Relaxed surfaces of Ba6PtAg (P-31c)

Miller indices refer to the conventional cell with roughly a = 8.0 Å, c = 15.3 Å. A slab's termination, or an adsorbate's site, needn't be the most stable one. Unless it was free, the lattice is the bulk crystal's, which may come from another functional.

A (10-10) slab (4 Ag, 24 Ba and 4 Pt atoms, net moment 0.9 μB), relaxed in r2SCAN:
32
Lattice="8.0013 0 0 0 15.3259 0 0 0 27.3489" pbc="T T F"
Ag 0 11.494 7.814
Ba 2.651 9.408 7.996
Ba 5.351 13.58 7.996
Ba 2.581 1.773 8.064
Ba 5.421 5.89 8.064
Pt 3.944 -0.001 10.124
Pt 4.057 7.664 10.124
Ba 6.557 9.616 10.195
Ba 1.444 13.372 10.195
Ba 6.484 1.892 10.252
Ba 1.518 5.77 10.252
Ba 2.669 1.809 12.406
Ba 5.333 5.854 12.406
Ba 2.723 9.463 12.391
Ba 5.279 13.526 12.391
Ag 0 3.831 12.577
Ag 4.001 11.494 14.771
Ba 6.669 9.472 14.942
Ba 1.332 13.517 14.942
Ba 6.723 1.8 14.958
Ba 1.278 5.863 14.958
Ba 2.483 9.555 17.097
Ba 5.518 13.433 17.097
Pt 0.057 0.001 17.225
Ba 2.557 1.954 17.154
Ba 5.445 5.709 17.154
Pt 7.945 7.661 17.225
Ba 6.581 9.436 19.285
Ba 1.42 13.553 19.285
Ba 6.651 1.746 19.353
Ba 1.35 5.917 19.353
Ag 4.001 3.831 19.535

A (0001) slab (2 Ag, 12 Ba and 2 Pt atoms, net moment 0.8 μB), relaxed in r2SCAN with the first 8 atoms held:
16
Lattice="8.0013 0 0 -4.0007 6.9294 0 0 0 29.1293" pbc="T T F"
Pt 0 0 11.731
Ba -1.277 2.214 13.566
Ba 2.721 4.717 13.566
Ba -1.445 6.928 13.566
Ag 4.001 2.31 15.563
Ba 1.277 2.214 17.56
Ba -2.721 4.717 17.56
Ba 1.445 6.928 17.56
Ag 0 4.62 7.868
Ba 1.224 2.273 9.964
Ba -2.644 4.733 9.964
Ba 1.42 6.853 9.964
Pt 0 0 19.437
Ba -1.278 2.237 21.12
Ba 2.702 4.704 21.12
Ba -1.424 6.918 21.12

A (20-21) slab (8 Ag, 48 Ba and 8 Pt atoms, net moment 2.4 μB), relaxed in r2SCAN with the first 41 atoms held:
64
Lattice="8.0013 0 0 4.0007 31.4252 0 0 0 32.7551" pbc="T T F"
Ba 5.277 3.668 12.218
Pt 4.001 13.421 12.152
Ag 8.001 25.142 12.434
Ba 6.557 15.211 12.556
Ba 2.721 7.248 13.026
Ba 5.277 27.068 12.968
Ba 9.446 19.106 13.436
Pt 4.001 20.895 13.842
Ba 10.723 30.647 13.778
Ba 5.28 11.143 13.906
Ba 6.557 22.684 14.248
Ba 1.279 3.117 14.659
Ba 2.724 14.722 14.717
Ba 9.446 26.579 15.129
Ag 8.001 16.649 15.25
Ba 6.725 6.696 15.466
Pt 4.001 28.369 15.532
Ba 5.277 18.617 15.597
Ag 4.001 8.665 15.814
Ba 6.557 30.159 15.935
Ba 9.278 10.591 16.347
Ba 10.723 22.197 16.405
Ba 5.445 2.629 16.815
Pt 8.001 4.418 17.222
Ba 6.722 14.17 17.158
Ba 5.28 26.092 17.286
Ba 2.556 6.208 17.628
Ba 9.281 18.065 18.038
Ba 10.725 29.671 18.096
Ba 5.445 10.103 18.508
Ag 4.001 0.172 18.63
Ba 6.725 21.645 18.846
Pt 8.001 11.893 18.911
Ba 1.277 2.14 18.977
Ag 4.001 23.614 19.193
Ba 2.556 13.683 19.314
Ba 9.278 25.54 19.726
Ba 6.722 5.72 19.784
Ba 5.445 17.578 20.195
Ba 6.722 29.119 20.537
Pt 8.001 19.367 20.601
Ba 5.434 4.951 7.993
Ba 2.614 8.172 8.736
Ag 7.962 10.198 9.004
Ba 5.326 12.176 9.636
Ba 1.464 4.176 10.153
Pt 4.033 5.97 10.413
Ba 2.664 15.621 10.484
Ba 6.542 7.876 10.963
Ba 5.32 19.61 11.375
Ba 9.456 11.533 11.733
Ag 8.068 1.654 11.899
Ba 10.646 23.096 12.107
Ba 1.341 9.681 20.572
Ba 10.535 21.209 20.969
Ba 6.687 13.182 21.431
Ba 5.512 25.057 21.815
Ag 3.985 15.124 21.977
Ba 9.338 17.173 22.34
Pt 8.05 26.88 22.371
Ba 10.501 28.737 22.596
Ba 6.654 20.7 23.033
Ba 9.463 24.688 23.998
Ba 6.62 27.873 24.817
